Relaxed structures: Fd-3m LaNi2(100) on Fm-3m Ar(100)

1 cell of LaNi2(100) on 2 of Ar(100), with [01-1] along [001]; the film is strained by +0.6% and +0.6% in the plane and −0.9% along its normal. The learned potential PET-MAD placed the film on the substrate, for up to three pairs of terminations. DFT then relaxed up to 6 Å on each side of the interface, with the rest of the substrate held and the rest of the film rigid, and the same atoms of each slab alone.

The interface (14 Ar, 7 La and 14 Ni atoms), relaxed in r2SCAN+rVV10:
35
Lattice="3.6603 3.6603 0 -3.6603 3.6603 0 0 0 44.8" pbc="T T F"
Ar -0.056 3.652 6.86
Ar 3.604 3.652 6.86
Ar 1.801 1.823 9.6
Ar 1.801 5.484 9.6
Ar 0 0 12.328
Ar 0 3.66 12.328
Ar -1.83 1.83 14.916
Ar 1.83 1.83 14.916
Ar 0 0 17.504
Ar 0 3.66 17.504
Ar -1.892 5.39 20.268
Ar 1.759 5.387 20.276
Ar -0.098 3.474 22.894
Ar -0.079 7.128 23.18
Ni -1.123 2.401 26.579
Ni 0.681 4.205 26.579
La -0.222 6.97 26.564
Ni 0.76 2.32 28.082
Ni -1.202 4.282 28.083
La 1.605 5.135 28.891
Ni -2.979 4.204 29.819
Ni -1.125 6.058 29.819
La -0.219 3.298 30.711
Ni 2.525 4.214 31.625
Ni 0.695 6.044 31.625
La -2.05 5.129 32.527
Ni -1.143 2.377 33.422
Ni 0.696 4.215 33.422
La -0.22 6.964 34.3
Ni 0.649 2.419 35.236
Ni -1.103 4.173 35.236
La 1.599 5.12 36.114
Ni -2.942 4.239 36.882
Ni -1.169 6.011 36.879
La -0.231 3.296 37.956

The strained slab of Fd-3m LaNi2(100) alone (7 La and 14 Ni atoms), relaxed in r2SCAN+rVV10:
21
Lattice="3.6603 3.6603 0 -3.6603 3.6603 0 0 0 25.6" pbc="T T F"
Ni -1.12 2.393 7.107
Ni 0.681 4.195 7.107
La -0.227 6.959 7.106
Ni 0.761 2.313 8.609
Ni -1.2 4.275 8.61
La 1.606 5.131 9.417
Ni -2.978 4.198 10.34
Ni -1.123 6.053 10.34
La -0.215 3.292 11.231
Ni 2.529 4.208 12.143
Ni 0.699 6.038 12.143
La -2.047 5.123 13.044
Ni -1.139 2.37 13.939
Ni 0.7 4.208 13.94
La -0.216 6.957 14.817
Ni 0.653 2.412 15.753
Ni -1.099 4.166 15.753
La 1.603 5.113 16.631
Ni -2.938 4.232 17.399
Ni -1.165 6.004 17.396
La -0.228 3.29 18.473

The interface (14 Ar, 7 La and 14 Ni atoms), relaxed in r2SCAN+rVV10:
35
Lattice="3.6603 3.6603 0 -3.6603 3.6603 0 0 0 44.8" pbc="T T F"
Ar -0.056 3.652 7.026
Ar 3.604 3.652 7.026
Ar 1.801 1.823 9.766
Ar 1.801 5.484 9.766
Ar 0 0 12.494
Ar 0 3.66 12.494
Ar -1.83 1.83 15.082
Ar 1.83 1.83 15.082
Ar 0 0 17.67
Ar 0 3.66 17.67
Ar -1.757 1.801 20.335
Ar -1.762 5.466 20.33
Ar -3.537 3.617 22.959
Ar 0.095 3.639 22.965
La 0.24 2.545 26.272
Ni -1.912 2.891 27.467
Ni -0.104 4.7 27.464
La 2.752 3.694 28.227
Ni -1.936 4.723 29.131
Ni -0.02 2.808 29.189
La 0.932 5.514 30.101
Ni -0.024 0.974 30.965
Ni 1.814 2.811 30.966
La -0.952 3.739 31.854
Ni 1.793 4.654 32.756
Ni -0.037 6.484 32.756
La 0.877 1.905 33.672
Ni -1.895 2.796 34.557
Ni -0.011 4.678 34.554
La 2.706 3.74 35.458
Ni -0.095 2.881 36.266
Ni -1.802 4.594 36.267
La 0.886 5.581 37.722
Ni -0.03 0.985 37.771
Ni 1.794 2.822 37.773

The strained slab of Fd-3m LaNi2(100) alone (7 La and 14 Ni atoms), relaxed in r2SCAN+rVV10:
21
Lattice="3.6603 3.6603 0 -3.6603 3.6603 0 0 0 25.6" pbc="T T F"
La 0.238 2.55 7.028
Ni -1.906 2.889 8.254
Ni -0.095 4.698 8.253
La 2.755 3.695 9.01
Ni -1.934 4.728 9.909
Ni -0.016 2.81 9.962
La 0.936 5.52 10.883
Ni -0.028 0.986 11.746
Ni 1.809 2.823 11.747
La -0.964 3.76 12.635
Ni 1.782 4.676 13.536
Ni -0.048 6.506 13.536
La 0.866 1.927 14.452
Ni -1.906 2.817 15.337
Ni -0.022 4.7 15.334
La 2.695 3.762 16.238
Ni -0.106 2.903 17.046
Ni -1.813 4.616 17.047
La 0.875 5.603 18.503
Ni -0.041 1.007 18.551
Ni 1.783 2.844 18.553

The interface (14 Ar, 7 La and 14 Ni atoms), relaxed in r2SCAN+rVV10:
35
Lattice="3.6603 3.6603 0 -3.6603 3.6603 0 0 0 46.08" pbc="T T F"
Ar -0.056 3.652 6.836
Ar 3.604 3.652 6.836
Ar 1.801 1.823 9.576
Ar 1.801 5.484 9.576
Ar 0 0 12.304
Ar 0 3.66 12.304
Ar -1.83 1.83 14.892
Ar 1.83 1.83 14.892
Ar 0 0 17.481
Ar 0 3.66 17.481
Ar -1.828 1.882 20.101
Ar 1.835 1.874 20.095
Ar -0.021 0.083 22.681
Ar 0.017 3.744 22.71
La 0.107 0.731 26.143
Ni -1.706 2.506 26.683
La 0.124 4.371 28.469
Ni -0.723 1.56 28.586
Ni -2.664 3.501 28.571
Ni 1.125 1.684 30.15
Ni 2.814 3.373 30.151
La -1.693 2.531 30.979
Ni 1.024 3.474 31.864
Ni -0.748 5.246 31.866
La 0.137 0.699 32.793
Ni -0.755 3.47 33.679
Ni 1.025 5.25 33.682
La 1.961 2.535 34.597
Ni -0.842 1.677 35.382
Ni -2.542 3.379 35.384
Ni 1 1.561 36.949
Ni 2.934 3.494 36.947
La 0.129 4.357 37.031
Ni 1.949 2.557 38.855
La 0.121 0.713 39.32

The strained slab of Fd-3m LaNi2(100) alone (7 La and 14 Ni atoms), relaxed in r2SCAN+rVV10:
21
Lattice="3.6603 3.6603 0 -3.6603 3.6603 0 0 0 26.88" pbc="T T F"
La 0.088 0.721 6.788
Ni -1.707 2.506 7.337
La 0.12 4.368 9.134
Ni -0.722 1.557 9.232
Ni -2.666 3.501 9.219
Ni 1.125 1.682 10.801
Ni 2.815 3.372 10.802
La -1.694 2.526 11.633
Ni 1.025 3.472 12.514
Ni -0.748 5.244 12.515
La 0.141 0.699 13.441
Ni -0.751 3.469 14.326
Ni 1.028 5.25 14.33
La 1.965 2.534 15.245
Ni -0.838 1.677 16.029
Ni -2.538 3.378 16.032
Ni 1.004 1.56 17.597
Ni 2.938 3.493 17.595
La 0.132 4.357 17.679
Ni 1.953 2.556 19.503
La 0.124 0.713 19.967
